Relaxed structures from a DFT study of As on B's site at the coherent twin boundary on (111) in BN (F-43m)

They can include metastable forms and reference structures, such as a clean host or a free molecule. Learned potentials proposed many of the starting structures, and made any amorphous part.

A guest at one site (AsB191N192), relaxed in r2SCAN:
384
Lattice="7.6573 -4.4209 0 0 8.8419 0 0 0 33.382" pbc="T T T"
N 6.367 -2.218 1.514
N 2.542 -0.005 1.517
N 5.093 -0.008 1.522
N 7.647 -0.02 1.508
N 1.268 2.202 1.517
N 3.817 2.203 1.525
N 6.368 2.2 1.519
N 2.541 4.413 1.522
N 5.091 4.413 1.519
N 7.647 4.414 1.52
N 1.264 6.621 1.514
N 3.807 6.631 1.508
B 7.649 -2.952 2.033
B 3.814 -0.74 2.038
B 6.369 -0.749 2.038
B 7.644 1.445 2.02
B 2.542 1.466 2.043
B 5.094 1.465 2.045
B 1.267 3.672 2.038
B 3.817 3.677 2.045
B 6.369 3.676 2.041
B 2.537 5.888 2.038
B 5.075 5.896 2.02
B 1.269 8.098 2.033
N 7.647 -2.945 3.592
N 3.813 -0.735 3.605
N 6.367 -0.749 3.606
N 7.646 1.424 3.558
N 2.539 1.465 3.611
N 5.094 1.464 3.611
N 1.27 3.668 3.605
N 3.816 3.677 3.611
N 6.374 3.679 3.61
N 2.535 5.887 3.606
N 5.057 5.908 3.558
N 1.274 8.093 3.592
B 6.332 -3.631 4.058
B 5.079 -1.466 4.122
B 7.649 -1.477 4.129
B 1.26 0.727 4.122
B 3.816 0.734 4.137
B 6.367 0.717 4.125
B 2.544 2.936 4.137
B 5.093 2.939 4.131
B 1.271 5.13 4.122
B 3.806 5.154 4.125
B 0.023 7.298 4.058
B 2.546 7.361 4.129
N 6.201 -3.463 5.537
N 0.102 7.1 5.537
N 7.654 -1.466 5.703
N 5.067 -1.429 5.704
N 1.29 0.744 5.701
N 3.816 0.74 5.71
N 6.364 0.709 5.702
N 2.55 2.933 5.71
N 5.094 2.94 5.688
N 1.296 5.101 5.704
N 3.797 5.156 5.702
N 2.558 7.36 5.703
B 3.823 -2.206 6.232
B 6.342 -2.128 6.197
B 2.556 -0.01 6.243
B 5.086 0.01 6.23
B 1.27 2.216 6.243
B 3.824 2.206 6.228
B 6.379 2.182 6.221
B 0.002 4.412 6.232
B 2.553 4.398 6.23
B 5.08 4.431 6.221
B 1.329 6.554 6.197
As 7.367 4.253 6.35
N 3.837 -2.203 7.804
N 6.393 -2.209 7.801
N 2.577 0.005 7.818
N 5.115 0.005 7.804
N 1.294 2.227 7.818
N 3.844 2.218 7.805
N 6.401 2.2 7.819
N 0.011 4.423 7.804
N 2.562 4.425 7.804
N 5.107 4.441 7.819
N 1.284 6.639 7.801
N 0.114 0.065 8.111
B 5.112 -2.938 8.339
B 3.849 -0.73 8.335
B 6.392 -0.73 8.331
B 2.572 1.484 8.342
B 5.12 1.474 8.338
B 1.293 3.697 8.335
B 3.838 3.695 8.338
B 0.013 5.895 8.339
B 2.564 5.899 8.331
B 1.343 -0.728 8.421
B 0.041 1.525 8.421
B 6.39 3.688 8.383
N 5.121 -2.939 9.921
N 3.848 -0.731 9.918
N 6.394 -0.725 9.915
N 2.565 1.48 9.922
N 5.116 1.48 9.918
N 1.292 3.696 9.918
N 3.84 3.689 9.918
N 0.017 5.903 9.921
N 2.57 5.898 9.915
N 1.319 -0.748 9.974
N 0.013 1.515 9.974
N 6.384 3.685 9.955
B 3.845 -2.205 10.441
B 5.119 0.008 10.441
B 3.841 2.217 10.443
B 0.014 4.431 10.441
B 2.568 4.428 10.441
B 6.39 -2.191 10.461
B 0.017 0.009 10.473
B 2.579 0.004 10.463
B 1.294 2.229 10.463
B 6.392 2.213 10.453
B 5.114 4.428 10.453
B 1.299 6.628 10.461
N 3.841 -2.204 12.006
N 6.388 -2.199 12.017
N 0.014 0.007 12.021
N 2.572 0.009 12.017
N 5.118 0.007 12.006
N 1.295 2.221 12.017
N 3.843 2.218 12.007
N 6.394 2.213 12.012
N 0.013 4.426 12.006
N 2.566 4.427 12.006
N 5.114 4.429 12.012
N 1.291 6.63 12.017
B 6.39 -3.676 12.534
B 2.567 -1.469 12.532
B 5.115 -1.465 12.531
B 1.293 0.745 12.535
B 3.844 0.745 12.531
B 6.394 0.741 12.529
B 0.012 2.956 12.532
B 2.568 2.955 12.531
B 5.117 2.953 12.529
B 1.289 5.16 12.531
B 3.84 5.165 12.529
B 0.013 7.371 12.534
N 6.391 -3.678 14.092
N 2.564 -1.469 14.091
N 5.114 -1.467 14.091
N 1.289 0.743 14.093
N 3.842 0.743 14.091
N 6.392 0.741 14.09
N 0.011 2.953 14.091
N 2.565 2.954 14.091
N 5.116 2.953 14.09
N 1.287 5.161 14.091
N 3.839 5.164 14.09
N 0.011 7.372 14.092
B 5.114 -2.942 14.61
B 1.287 -0.732 14.61
B 3.839 -0.731 14.611
B 6.391 -0.732 14.61
B 0.01 1.479 14.61
B 2.565 1.48 14.611
B 5.116 1.479 14.61
B 1.287 3.689 14.611
B 3.84 3.69 14.61
B 6.391 3.689 14.61
B 0.011 5.898 14.61
B 2.563 5.899 14.61
N 5.113 -2.943 16.17
N 1.285 -0.733 16.17
N 3.837 -0.732 16.17
N 6.39 -0.733 16.17
N 0.009 1.478 16.17
N 2.562 1.478 16.17
N 5.114 1.478 16.17
N 1.285 3.688 16.17
N 3.838 3.688 16.17
N 6.39 3.688 16.17
N 0.009 5.898 16.17
N 2.561 5.898 16.17
B 3.837 -2.207 16.689
B 6.389 -2.207 16.689
B 0.008 0.004 16.689
B 2.561 0.004 16.689
B 5.113 0.004 16.689
B 1.285 2.214 16.689
B 3.837 2.214 16.689
B 6.389 2.214 16.689
B 0.008 4.424 16.689
B 2.561 4.425 16.689
B 5.113 4.425 16.689
B 1.284 6.635 16.689
N 3.835 -2.208 18.249
N 6.387 -2.208 18.249
N 0.006 0.003 18.249
N 2.559 0.003 18.249
N 5.111 0.003 18.249
N 1.283 2.213 18.249
N 3.835 2.213 18.249
N 6.388 2.213 18.249
N 0.006 4.423 18.249
N 2.559 4.424 18.249
N 5.111 4.424 18.249
N 1.283 6.634 18.249
B 6.387 -3.682 18.768
B 2.558 -1.471 18.768
B 5.111 -1.471 18.768
B 1.282 0.739 18.768
B 3.835 0.739 18.768
B 6.387 0.739 18.768
B 0.006 2.95 18.768
B 2.558 2.95 18.768
B 5.111 2.95 18.768
B 1.282 5.16 18.768
B 3.835 5.16 18.768
B 0.006 7.371 18.768
N 6.385 -3.683 20.328
N 2.556 -1.472 20.328
N 5.109 -1.472 20.328
N 1.28 0.738 20.328
N 3.833 0.738 20.328
N 6.385 0.738 20.328
N 0.004 2.949 20.328
N 2.557 2.949 20.328
N 5.109 2.949 20.328
N 1.28 5.159 20.328
N 3.833 5.159 20.328
N 0.004 7.37 20.328
B 5.108 -2.946 20.847
B 1.28 -0.736 20.847
B 3.832 -0.736 20.847
B 6.385 -0.736 20.847
B 0.004 1.475 20.847
B 2.556 1.475 20.847
B 5.108 1.475 20.847
B 1.28 3.685 20.847
B 3.832 3.685 20.847
B 6.385 3.685 20.847
B 0.004 5.896 20.847
B 2.556 5.896 20.847
N 5.107 -2.947 22.407
N 1.278 -0.737 22.407
N 3.83 -0.737 22.407
N 6.383 -0.737 22.407
N 0.002 1.474 22.407
N 2.554 1.474 22.407
N 5.107 1.474 22.407
N 1.278 3.684 22.407
N 3.83 3.684 22.407
N 6.383 3.684 22.407
N 0.002 5.895 22.407
N 2.554 5.895 22.407
B 3.83 -2.211 22.926
B 6.382 -2.211 22.926
B 0.001 0 22.926
B 2.554 0 22.926
B 5.106 0 22.926
B 1.277 2.21 22.926
B 3.83 2.21 22.926
B 6.382 2.21 22.926
B 0.001 4.421 22.926
B 2.554 4.421 22.926
B 5.106 4.421 22.926
B 1.277 6.631 22.926
N 6.38 -2.212 24.485
N 2.552 -0.001 24.485
N 5.104 -0.001 24.485
N 1.276 2.209 24.485
N 3.828 2.209 24.485
N 6.38 2.209 24.485
N -0.001 4.42 24.485
N 2.552 4.42 24.485
N 5.104 4.42 24.485
N 1.276 6.63 24.485
N 3.828 6.63 24.485
N -0.001 8.84 24.485
B 5.104 -1.475 25.009
B 7.656 -1.475 25.009
B 1.275 0.735 25.009
B 3.827 0.735 25.009
B 6.38 0.735 25.009
B 2.551 2.946 25.009
B 5.104 2.946 25.009
B 7.656 2.946 25.009
B 1.275 5.156 25.009
B 3.827 5.156 25.009
B 6.38 5.156 25.009
B 2.551 7.366 25.009
N 5.102 -1.476 26.581
N 7.654 -1.477 26.581
N 1.273 0.734 26.581
N 3.826 0.734 26.581
N 6.378 0.734 26.581
N 2.549 2.944 26.581
N 5.102 2.944 26.581
N 7.654 2.944 26.581
N 1.273 5.155 26.581
N 3.826 5.155 26.581
N 6.378 5.155 26.581
N 2.549 7.365 26.581
B 6.377 -2.214 27.103
B 2.549 -0.003 27.103
B 5.101 -0.003 27.103
B 7.654 -0.003 27.103
B 1.273 2.207 27.103
B 3.825 2.207 27.103
B 6.377 2.207 27.103
B 2.549 4.418 27.103
B 5.101 4.418 27.103
B 7.654 4.418 27.103
B 1.273 6.628 27.103
B 3.825 6.628 27.103
N 6.376 -2.215 28.662
N 2.547 -0.004 28.662
N 5.099 -0.004 28.662
N 7.652 -0.004 28.662
N 1.271 2.206 28.662
N 3.823 2.206 28.662
N 6.376 2.206 28.662
N 2.547 4.417 28.662
N 5.099 4.417 28.662
N 7.652 4.417 28.662
N 1.271 6.627 28.662
N 3.823 6.627 28.662
B 7.651 -2.952 29.181
B 3.823 -0.741 29.181
B 6.375 -0.741 29.181
B 2.546 1.469 29.181
B 5.099 1.469 29.181
B 7.651 1.469 29.181
B 1.271 3.679 29.181
B 3.823 3.68 29.181
B 6.375 3.679 29.181
B 2.546 5.89 29.181
B 5.099 5.89 29.181
B 1.27 8.101 29.181
N 7.649 -2.954 30.74
N 3.821 -0.742 30.741
N 6.373 -0.742 30.741
N 2.545 1.468 30.742
N 5.097 1.468 30.741
N 7.65 1.468 30.742
N 1.269 3.678 30.741
N 3.821 3.679 30.741
N 6.373 3.678 30.742
N 2.545 5.889 30.741
N 5.097 5.889 30.742
N 1.268 8.1 30.74
B 5.096 -1.479 31.26
B 7.649 -1.481 31.259
B 1.268 0.731 31.26
B 3.821 0.731 31.261
B 6.373 0.731 31.261
B 2.545 2.942 31.261
B 5.096 2.941 31.261
B 7.648 2.941 31.26
B 1.268 5.151 31.26
B 3.82 5.152 31.261
B 6.372 5.151 31.26
B 2.543 7.363 31.259
N 5.094 -1.479 32.82
N 7.648 -1.483 32.816
N 1.266 0.73 32.82
N 3.819 0.731 32.822
N 6.371 0.729 32.821
N 2.544 2.941 32.822
N 5.094 2.94 32.821
N 7.647 2.94 32.821
N 1.267 5.15 32.82
N 3.818 5.152 32.821
N 6.371 5.15 32.821
N 2.541 7.363 32.816
B 6.37 -2.217 33.338
B 2.543 -0.005 33.338
B 5.095 -0.007 33.341
B 7.648 -0.013 33.335
B 1.268 2.203 33.338
B 3.819 2.204 33.343
B 6.369 2.203 33.341
B 2.543 4.414 33.341
B 5.094 4.413 33.341
B 7.646 4.414 33.34
B 1.266 6.624 33.338
B 3.813 6.628 33.335

A guest at one site (AsB191N192), relaxed in r2SCAN:
384
Lattice="7.6573 -4.4209 0 0 8.8419 0 0 0 33.382" pbc="T T T"
N 3.823 -2.207 1.528
N 6.379 -2.211 1.53
N 0.001 -0.001 1.538
N 2.556 0.002 1.53
N 5.106 -0.001 1.534
N 1.281 2.21 1.53
N 3.836 2.214 1.528
N 6.383 2.207 1.53
N 0.001 4.413 1.528
N 2.553 4.42 1.534
N 5.104 4.423 1.53
N 1.276 6.628 1.53
B 5.095 -2.942 2.046
B 2.564 1.479 2.046
B 0.001 5.882 2.046
B 1.284 -0.741 2.051
B 3.827 -0.734 2.052
B 6.381 -0.741 2.052
B 0.001 1.481 2.051
B 5.11 1.474 2.052
B 1.278 3.68 2.052
B 3.832 3.687 2.052
B 6.375 3.68 2.051
B 2.549 5.895 2.052
N 5.083 -2.934 3.598
N 1.296 -0.748 3.614
N 3.827 -0.731 3.62
N 6.378 -0.743 3.62
N 0.001 1.495 3.614
N 2.577 1.487 3.598
N 5.113 1.472 3.62
N 1.282 3.678 3.62
N 3.832 3.69 3.62
N 6.363 3.673 3.614
N 0.001 5.867 3.598
N 2.547 5.893 3.62
B 6.359 -3.671 4.126
B 2.555 -1.475 4.14
B 5.093 -1.464 4.137
B 1.301 0.75 4.126
B 3.845 0.742 4.137
B 6.38 0.72 4.137
B 0.001 2.948 4.14
B 5.105 2.946 4.14
B 2.566 2.957 4.137
B 1.279 5.141 4.137
B 3.815 5.163 4.137
B 0.001 7.341 4.126
N 6.103 -3.523 5.732
N 2.538 -1.465 5.718
N 5.065 -1.434 5.714
N 6.367 0.681 5.714
N 3.885 0.751 5.714
N 1.556 0.897 5.732
N 0.001 2.929 5.718
N 2.594 2.987 5.714
N 5.121 2.956 5.718
N 1.292 5.102 5.714
N 3.774 5.172 5.714
N 0.001 7.045 5.732
As 0.001 0 5.865
B 3.807 -2.198 6.237
B 5.106 -0.001 6.232
B 3.852 2.223 6.237
B 0.001 4.395 6.237
B 2.553 4.42 6.232
B 6.31 -2.146 6.26
B 2.646 0.029 6.26
B 6.362 2.115 6.26
B 1.349 2.275 6.26
B 5.013 4.451 6.26
B 1.297 6.536 6.26
N 3.826 -2.209 7.809
N 6.372 -2.196 7.816
N 0.001 0 7.826
N 2.571 0.001 7.816
N 5.106 -0.001 7.813
N 1.288 2.225 7.816
N 3.833 2.212 7.809
N 6.375 2.194 7.816
N 0.001 4.416 7.809
N 2.553 4.42 7.813
N 5.088 4.422 7.816
N 1.285 6.615 7.816
B 5.099 -2.944 8.338
B 1.289 -0.744 8.327
B 3.836 -0.739 8.343
B 6.38 -0.731 8.343
B 0.001 1.487 8.327
B 2.561 1.477 8.338
B 5.101 1.468 8.343
B 1.279 3.69 8.343
B 3.823 3.682 8.343
B 6.37 3.677 8.327
B 0.001 5.886 8.338
B 2.558 5.889 8.343
N 5.105 -2.947 9.912
N 1.28 -0.739 9.906
N 3.832 -0.739 9.915
N 6.382 -0.735 9.915
N 0.001 1.476 9.906
N 2.555 1.474 9.912
N 5.103 1.472 9.915
N 1.277 3.686 9.915
N 3.827 3.682 9.915
N 6.379 3.682 9.906
N 0.001 5.893 9.912
N 2.556 5.893 9.915
B 3.83 -2.211 10.438
B 6.382 -2.209 10.434
B 0.001 -0.001 10.427
B 2.555 -0.001 10.434
B 5.106 -0.001 10.439
B 1.278 2.212 10.434
B 3.829 2.21 10.438
B 6.381 2.209 10.434
B 0.001 4.421 10.438
B 2.553 4.42 10.439
B 5.104 4.42 10.434
B 1.278 6.63 10.434
N 3.83 -2.211 11.997
N 6.382 -2.211 11.995
N 0.001 -0.001 11.991
N 2.553 -0.001 11.995
N 5.106 -0.001 11.998
N 1.277 2.21 11.995
N 3.829 2.21 11.997
N 6.382 2.21 11.995
N 0.001 4.421 11.997
N 2.553 4.42 11.998
N 5.106 4.42 11.995
N 1.277 6.631 11.995
B 6.382 -3.685 12.514
B 2.553 -1.474 12.516
B 5.106 -1.474 12.517
B 1.277 0.736 12.514
B 3.829 0.736 12.517
B 6.382 0.737 12.517
B 0.001 2.947 12.516
B 2.553 2.947 12.517
B 5.106 2.947 12.516
B 1.277 5.158 12.517
B 3.83 5.157 12.517
B 0.001 7.368 12.514
N 6.382 -3.685 14.076
N 2.553 -1.474 14.077
N 5.106 -1.474 14.078
N 1.277 0.736 14.076
N 3.829 0.736 14.078
N 6.382 0.737 14.078
N 0.001 2.947 14.077
N 2.553 2.947 14.078
N 5.106 2.947 14.077
N 1.277 5.158 14.078
N 3.83 5.157 14.078
N 0.001 7.368 14.076
B 5.106 -2.948 14.598
B 1.277 -0.737 14.597
B 3.83 -0.737 14.598
B 6.382 -0.737 14.598
B 0.001 1.473 14.597
B 2.553 1.473 14.598
B 5.106 1.473 14.598
B 1.277 3.684 14.598
B 3.83 3.683 14.598
B 6.382 3.684 14.597
B 0.001 5.894 14.598
B 2.554 5.894 14.598
N 5.106 -2.948 16.159
N 1.277 -0.737 16.159
N 3.83 -0.737 16.159
N 6.382 -0.737 16.159
N 0.001 1.473 16.159
N 2.553 1.473 16.159
N 5.106 1.473 16.159
N 1.277 3.684 16.159
N 3.83 3.684 16.159
N 6.382 3.684 16.159
N 0.001 5.894 16.159
N 2.553 5.894 16.159
B 3.83 -2.211 16.68
B 6.382 -2.211 16.679
B 0.001 -0.001 16.679
B 2.553 -0.001 16.679
B 5.106 -0.001 16.68
B 1.277 2.21 16.679
B 3.83 2.21 16.68
B 6.382 2.21 16.679
B 0.001 4.421 16.68
B 2.553 4.42 16.68
B 5.106 4.42 16.679
B 1.277 6.631 16.679
N 3.83 -2.211 18.241
N 6.382 -2.211 18.241
N 0.001 -0.001 18.241
N 2.553 -0.001 18.241
N 5.106 -0.001 18.241
N 1.277 2.21 18.241
N 3.83 2.21 18.241
N 6.382 2.21 18.241
N 0.001 4.421 18.241
N 2.553 4.42 18.241
N 5.106 4.42 18.241
N 1.277 6.631 18.241
B 6.382 -3.685 18.761
B 2.553 -1.474 18.761
B 5.106 -1.474 18.761
B 1.277 0.736 18.761
B 3.83 0.736 18.761
B 6.382 0.736 18.761
B 0.001 2.947 18.761
B 2.553 2.947 18.761
B 5.106 2.947 18.761
B 1.277 5.157 18.761
B 3.83 5.157 18.761
B 0.001 7.368 18.761
N 6.382 -3.685 20.322
N 2.553 -1.474 20.322
N 5.106 -1.474 20.322
N 1.277 0.736 20.322
N 3.83 0.736 20.322
N 6.382 0.736 20.322
N 0.001 2.947 20.322
N 2.553 2.947 20.322
N 5.106 2.947 20.322
N 1.277 5.157 20.322
N 3.83 5.157 20.322
N 0.001 7.368 20.322
B 5.106 -2.948 20.843
B 1.277 -0.737 20.843
B 3.83 -0.737 20.843
B 6.382 -0.737 20.843
B 0.001 1.473 20.843
B 2.553 1.473 20.843
B 5.106 1.473 20.843
B 1.277 3.684 20.843
B 3.83 3.684 20.843
B 6.382 3.684 20.843
B 0.001 5.894 20.843
B 2.553 5.894 20.843
N 5.106 -2.948 22.404
N 1.277 -0.737 22.404
N 3.83 -0.737 22.404
N 6.382 -0.737 22.404
N 0.001 1.473 22.404
N 2.553 1.473 22.404
N 5.106 1.473 22.404
N 1.277 3.684 22.404
N 3.83 3.684 22.404
N 6.382 3.684 22.404
N 0.001 5.894 22.404
N 2.553 5.894 22.404
B 3.83 -2.211 22.924
B 6.382 -2.211 22.924
B 0.001 -0.001 22.924
B 2.553 -0.001 22.924
B 5.106 -0.001 22.924
B 1.277 2.21 22.924
B 3.83 2.21 22.924
B 6.382 2.21 22.924
B 0.001 4.42 22.924
B 2.553 4.42 22.924
B 5.106 4.42 22.924
B 1.277 6.631 22.924
N 3.83 -2.211 24.485
N 6.382 -2.211 24.485
N 0.001 -0.001 24.485
N 2.553 -0.001 24.485
N 5.106 -0.001 24.485
N 1.277 2.21 24.485
N 3.83 2.21 24.485
N 6.382 2.21 24.485
N 0.001 4.42 24.485
N 2.553 4.42 24.485
N 5.106 4.42 24.485
N 1.277 6.631 24.485
B 6.382 -3.685 25.01
B 2.553 -1.474 25.01
B 5.106 -1.474 25.01
B 1.277 0.736 25.01
B 3.83 0.736 25.01
B 6.382 0.736 25.01
B 0.001 2.947 25.01
B 2.553 2.947 25.01
B 5.106 2.947 25.01
B 1.277 5.157 25.01
B 3.83 5.157 25.01
B 0.001 7.368 25.01
N 6.382 -3.685 26.584
N 2.553 -1.474 26.584
N 5.106 -1.474 26.584
N 1.277 0.736 26.584
N 3.83 0.736 26.584
N 6.382 0.736 26.584
N 0.001 2.947 26.584
N 2.553 2.947 26.584
N 5.106 2.947 26.584
N 1.277 5.157 26.584
N 3.83 5.157 26.584
N 0.001 7.368 26.584
B 3.83 -2.211 27.107
B 6.382 -2.211 27.107
B 0.001 -0.001 27.107
B 2.553 0 27.107
B 5.106 -0.001 27.107
B 1.277 2.21 27.107
B 3.83 2.21 27.107
B 6.382 2.21 27.107
B 0.001 4.42 27.107
B 2.553 4.42 27.107
B 5.106 4.42 27.107
B 1.277 6.631 27.107
N 3.83 -2.211 28.667
N 6.382 -2.211 28.667
N 0.001 -0.001 28.667
N 2.553 0 28.667
N 5.106 -0.001 28.667
N 1.277 2.21 28.667
N 3.83 2.21 28.667
N 6.382 2.21 28.667
N 0.001 4.42 28.667
N 2.553 4.42 28.667
N 5.106 4.42 28.667
N 1.277 6.631 28.667
B 5.106 -2.948 29.188
B 1.277 -0.737 29.188
B 3.83 -0.737 29.188
B 6.382 -0.737 29.188
B 0.001 1.473 29.188
B 2.553 1.473 29.188
B 5.106 1.473 29.188
B 1.277 3.684 29.188
B 3.83 3.684 29.188
B 6.382 3.684 29.188
B 0.001 5.894 29.188
B 2.553 5.894 29.188
N 5.106 -2.948 30.749
N 1.277 -0.737 30.749
N 3.829 -0.737 30.749
N 6.382 -0.738 30.749
N 0.001 1.473 30.749
N 2.553 1.473 30.749
N 5.106 1.473 30.749
N 1.277 3.683 30.749
N 3.83 3.684 30.749
N 6.382 3.684 30.749
N 0.001 5.894 30.749
N 2.553 5.894 30.749
B 6.382 -3.685 31.27
B 2.553 -1.474 31.269
B 5.105 -1.474 31.269
B 1.277 0.736 31.27
B 3.83 0.737 31.269
B 6.382 0.736 31.269
B 0.001 2.946 31.269
B 2.554 2.947 31.269
B 5.106 2.947 31.269
B 1.277 5.157 31.269
B 3.829 5.157 31.269
B 0.001 7.368 31.27
N 6.382 -3.685 32.832
N 2.552 -1.473 32.829
N 5.105 -1.474 32.831
N 1.277 0.736 32.832
N 3.831 0.737 32.831
N 6.382 0.735 32.831
N 0.001 2.945 32.829
N 2.554 2.947 32.831
N 5.107 2.948 32.829
N 1.277 5.156 32.831
N 3.829 5.158 32.831
N 0.001 7.368 32.832
B 3.827 -2.209 33.35
B 3.833 2.212 33.35
B 0.001 4.417 33.35
B 6.381 -2.211 33.351
B 0.001 -0.001 33.355
B 2.554 0.001 33.351
B 5.106 -0.001 33.352
B 1.278 2.21 33.351
B 6.383 2.209 33.351
B 2.553 4.42 33.352
B 5.106 4.422 33.351
B 1.276 6.63 33.351
